Relaxed structures: amorphous Fe63Zr20B17

A learned potential made each cell by melting and quenching, and DFT then relaxed it at 0 K.

A cell of the glass, with its volume free (B18Fe64Zr20), relaxed in r2SCAN:
102
Lattice="10.9166 0 0 0 10.9166 0 0 0 10.9166" pbc="T T T"
Fe 4.094 3.32 0.012
Fe 5.824 9.342 0.007
Zr 1.555 7.019 0.354
Fe 7.824 8.06 0.366
Fe 7.867 10.606 0.444
Fe 10.694 5.118 0.451
Zr 1.2 1.23 0.603
B 9.539 0.971 0.726
Fe 6.252 2.094 1.266
B 0.895 3.613 1.309
Fe 3.581 8.816 1.253
Zr 8.229 5.586 1.428
Fe 2.683 4.495 1.658
Fe 1.266 9.668 1.747
Fe 5.303 4.744 1.804
Fe 10.258 7.497 1.808
Fe 5.815 7.38 2.241
Zr 9.622 2.874 2.306
Zr 5.723 10.491 2.264
Fe 8.092 0.826 2.469
Fe 10.19 10.755 2.502
Fe 3.012 0.014 2.631
Fe 3.585 6.512 2.659
Zr 4.18 2.423 2.839
Fe 1.286 2.539 3.04
Fe 7.007 3.541 3.015
Fe 1.543 7.841 3.024
Zr 8.256 8.626 3
B 1.046 0.552 3.127
Zr 0.287 5.402 3.102
B 6.568 5.595 3.262
B 10.72 8.898 3.311
B 6.415 1.528 3.512
Fe 8.518 6.102 4.084
B 8.009 2.008 4.173
Fe 4.807 4.791 4.173
Zr 4.042 9.002 4.151
Fe 10.186 1.329 4.518
B 0.021 3.337 4.531
Fe 8.905 3.795 4.627
Fe 2.429 1.187 4.664
Zr 2.342 4.093 4.773
B 6.906 4.738 4.781
Fe 2.432 6.81 4.82
Fe 4.772 0.683 4.93
Fe 10.559 7.439 4.878
Fe 9.654 9.865 4.985
Zr 7.26 10.7 5.104
Fe 6.196 2.716 5.208
Zr 6.002 6.981 5.208
Zr 1.272 9.799 5.265
B 10.133 2.9 6.021
Fe 8.511 7.931 6.033
Fe 0.046 4.951 6.057
Fe 8.178 2.175 6.371
Fe 3.791 2.733 6.433
Fe 1.22 2.08 6.489
Fe 3.594 5.615 6.468
Fe 3.412 8.217 6.631
Fe 5.673 4.394 6.746
Zr 8.393 5.168 6.789
Fe 1.24 7.101 6.815
Fe 9.976 0.679 6.902
Fe 5.656 9.153 6.929
B 10.153 6.95 7.097
Fe 10.437 9.071 7.127
Fe 6.101 0.907 7.224
Zr 3.421 0.014 7.4
B 7.047 7.416 7.404
Fe 1.847 4.444 7.643
Fe 4.937 6.896 7.801
B 1.849 8.922 7.904
Zr 8.109 9.825 8.16
B 8.21 1.389 8.265
Zr 10.359 2.999 8.385
Fe 7.118 3.17 8.437
Fe 0.77 10.886 8.419
Fe 4.81 2.392 8.549
Fe 6.607 5.613 8.622
Fe 4.046 4.593 8.735
Fe 2.582 6.702 8.707
Fe 2.408 2.267 8.846
Fe 10.871 5.672 8.8
Fe 8.78 7.203 8.771
B 5.511 10.107 8.794
Fe 0.294 7.968 8.974
Fe 6.442 8.053 9.213
Fe 3.943 8.726 9.175
Fe 6.727 0.642 9.606
Fe 9.641 0.745 9.587
Fe 8.728 4.84 9.794
Fe 1.945 9.572 10.05
B 5.863 2.318 10.236
Fe 1.807 4.29 10.201
B 7.265 6.397 10.276
Fe 8.106 2.357 10.526
Zr 4.101 0.426 10.578
Fe 6.387 4.258 10.577
B 9.899 6.877 10.568
Fe 10.369 2.946 10.808
Zr 4.726 6.49 10.778
Zr 10.21 9.44 10.85

A cell of the glass, with its volume free (B16Fe62Zr20), relaxed in r2SCAN:
98
Lattice="10.8081 0 0 0 10.8081 0 0 0 10.8081" pbc="T T T"
Zr 6.126 9.244 0.425
Fe 10.199 2.679 0.513
Fe 3.441 2.039 0.691
Fe 0.585 4.917 0.652
Fe 7.555 1.796 0.798
Zr 8.24 4.626 0.963
Zr 0.516 9.199 1.102
Fe 5.622 3.609 1.213
Zr 3.385 5.059 1.237
Fe 3.595 8.113 1.205
B 5.546 1.593 1.543
Fe 5.782 6.411 1.53
B 0.132 0.967 1.635
Fe 10.061 6.649 1.746
Fe 4.355 10.744 1.721
Fe 8.824 0.018 1.837
Fe 1.45 2.918 1.789
Fe 2.148 0.395 2.065
Zr 8.083 8.301 2.601
B 6.358 4.829 2.822
Fe 6.47 0.236 2.939
B 4.15 7.068 2.898
Fe 5.255 8.815 2.906
Fe 6.788 2.737 2.999
Zr 1.668 6.623 3.067
Fe 10.671 4.644 3.198
B 10.546 8.194 3.198
Fe 2.799 9.123 3.228
Zr 9.342 2.313 3.271
Fe 10.768 10.355 3.347
Zr 4.095 2.404 3.405
Fe 8.388 5.663 3.392
Fe 1.056 1.711 3.709
Fe 4.362 5.183 3.912
Fe 6.102 6.763 3.907
Fe 2.076 3.973 4.219
Fe 4.252 10.769 4.193
B 1.827 10.72 4.276
B 10.109 6.951 4.369
Fe 8.272 0.203 4.588
Fe 9.347 8.965 4.672
Fe 1.051 8.608 4.81
Fe 3.66 7.599 5.03
Fe 6.407 1.569 5.14
Zr 6.941 4.406 5.169
Fe 0.22 3.082 5.342
B 2.881 5.51 5.26
Zr 6.289 9.269 5.339
Fe 9.778 5.127 5.516
Fe 8.032 7.021 5.468
Fe 2.316 1.629 5.749
Fe 1.152 6.354 5.781
Fe 2.853 9.944 5.807
Zr 10.6 0.181 6.094
Fe 8.783 2.571 6.142
Fe 5.676 6.555 6.379
B 8.533 9.569 6.45
Zr 4.138 3.698 6.52
Fe 1.596 4.311 6.892
Zr 10.157 7.787 6.929
Fe 7.555 0.441 7.079
Zr 4.598 0.729 7.097
Fe 3.419 6.279 7.142
B 10.26 3.731 7.228
Fe 6.713 2.825 7.253
Fe 2.002 8.424 7.251
Fe 4.349 8.657 7.302
B 10.665 5.402 7.545
Fe 0.739 2.085 7.637
Fe 1.993 0.074 7.942
Zr 8.257 5.089 7.887
Zr 7.22 8.131 8.146
Fe 5.632 4.946 8.355
Fe 1.349 6.56 8.398
Fe 9.274 9.914 8.441
B 6.521 1.404 8.647
B 5.169 2.601 8.574
B 0.091 0.352 8.735
Fe 2.849 2.355 8.729
Zr 9.124 2.142 8.84
Fe 5.741 10.076 8.757
Fe 0.393 3.988 9.229
Fe 2.674 4.914 9.171
Fe 0.664 9.15 9.179
Zr 4.407 7.048 9.623
Fe 7.621 0.107 9.82
Fe 6.831 3.359 9.762
Zr 10.015 6.668 9.859
Fe 4.352 3.7 10.029
Zr 3.246 10.147 10.088
Fe 5.33 1.24 10.323
Fe 1.193 1.293 10.388
Fe 7.268 6.665 10.38
Fe 9.874 0.236 10.575
B 2.061 3.386 10.558
B 5.835 5.142 10.578
Fe 8.738 8.862 10.626
Fe 1.806 7.09 10.762

A cell of the glass, with its volume free (B18Fe64Zr20), relaxed in r2SCAN:
102
Lattice="10.9401 0 0 0 10.9401 0 0 0 10.9401" pbc="T T T"
Fe 10.428 7.079 0.005
B 9.24 5.425 0.303
Fe 1.74 5.919 0.319
Zr 2.813 10.125 0.253
Fe 9.163 3.432 0.489
Fe 7.279 9.348 0.526
Fe 1.453 3.424 0.737
Fe 5.809 7.436 0.721
Fe 3.701 4.041 0.914
Fe 4.105 1.681 1.053
B 2.028 1.403 1.243
Fe 9.092 0.884 1.294
Fe 3.47 7.5 1.26
Zr 6.629 2.854 1.361
Fe 5.033 9.899 1.691
Fe 5.398 5.391 1.913
Fe 1.112 7.919 1.857
Fe 0.872 10.555 1.943
Zr 9.506 9.079 1.993
Fe 7.05 0.256 2.297
Zr 0.03 5.127 2.336
Zr 7.945 6.171 2.275
Fe 0.306 1.887 2.407
Fe 2.773 5.381 2.569
B 5.051 1.187 2.756
Fe 2.972 0.701 2.98
Fe 2.272 3.002 3.027
Fe 7.163 8.902 3.127
Fe 2.993 9.273 3.059
Fe 4.591 3.306 3.218
Fe 5.084 7.822 3.179
Zr 8.985 2.747 3.268
B 0.512 9.079 3.577
Fe 6.863 4.262 3.842
Fe 10.401 0.164 3.939
Fe 10.492 7.295 4.001
B 1.408 10.503 3.994
Fe 6.451 1.931 4.088
Fe 4.62 5.535 4.124
Fe 5.357 10.524 4.068
B 8.422 7.488 4.331
Fe 8.069 0.286 4.519
Fe 9.2 5.295 4.528
Zr 2.394 7.201 4.477
Fe 9.37 9.219 4.89
Fe 4.099 1.602 4.988
Fe 10.862 3.592 5.036
Fe 6.752 6.365 4.952
B 4.34 8.894 4.95
Fe 2.813 4.132 5.112
B 4.855 7.293 5.212
B 9.866 1.613 5.342
Fe 2.943 10.314 5.297
Zr 1.424 1.537 5.507
Fe 0.551 5.78 5.62
Fe 5.565 3.672 5.651
Zr 6.744 8.898 5.83
Fe 6.163 0.906 6.231
Zr 0.732 9.221 6.194
B 4.736 10.246 6.15
Zr 8.209 3.24 6.27
Fe 4.764 5.734 6.52
B 6.823 5.326 6.607
Zr 9.047 6.884 6.684
B 10.4 2.157 6.915
Zr 8.8 0.184 7.124
Fe 2.38 5.302 7.136
Zr 3.715 8.162 7.264
Fe 10.602 4.381 7.368
Zr 4.034 3.156 7.652
Zr 3.271 0.234 7.991
Fe 5.851 10.216 7.969
Fe 0.427 0.379 8.116
Fe 1.215 2.765 8.247
Fe 6.902 1.89 8.299
Fe 6.487 4.266 8.305
B 3.998 5.749 8.395
Fe 10.176 9.114 8.457
Zr 0.688 6.748 8.589
Zr 6.321 6.869 8.637
Fe 9.384 2.659 8.763
Fe 7.718 9.08 8.826
Fe 1.771 9.224 8.903
B 9.11 7.371 9.046
Fe 8.806 5.146 9.107
Fe 2.541 4.542 9.513
Fe 3.27 7.301 9.712
B 7.5 3.19 9.901
Fe 4.994 8.971 9.892
Fe 2.803 2.068 10.09
Fe 5.18 3.096 10.064
Fe 10.937 4.405 10.1
Fe 8.84 10.763 10.073
Zr 6.012 0.509 10.345
Fe 4.701 5.528 10.35
B 8.328 1.782 10.436
B 9.148 8.705 10.359
Zr 0.157 1.31 10.565
B 1.551 7.942 10.742
Fe 0.128 9.469 10.659
Fe 7.02 5.029 10.813
Fe 8.006 7.111 10.76
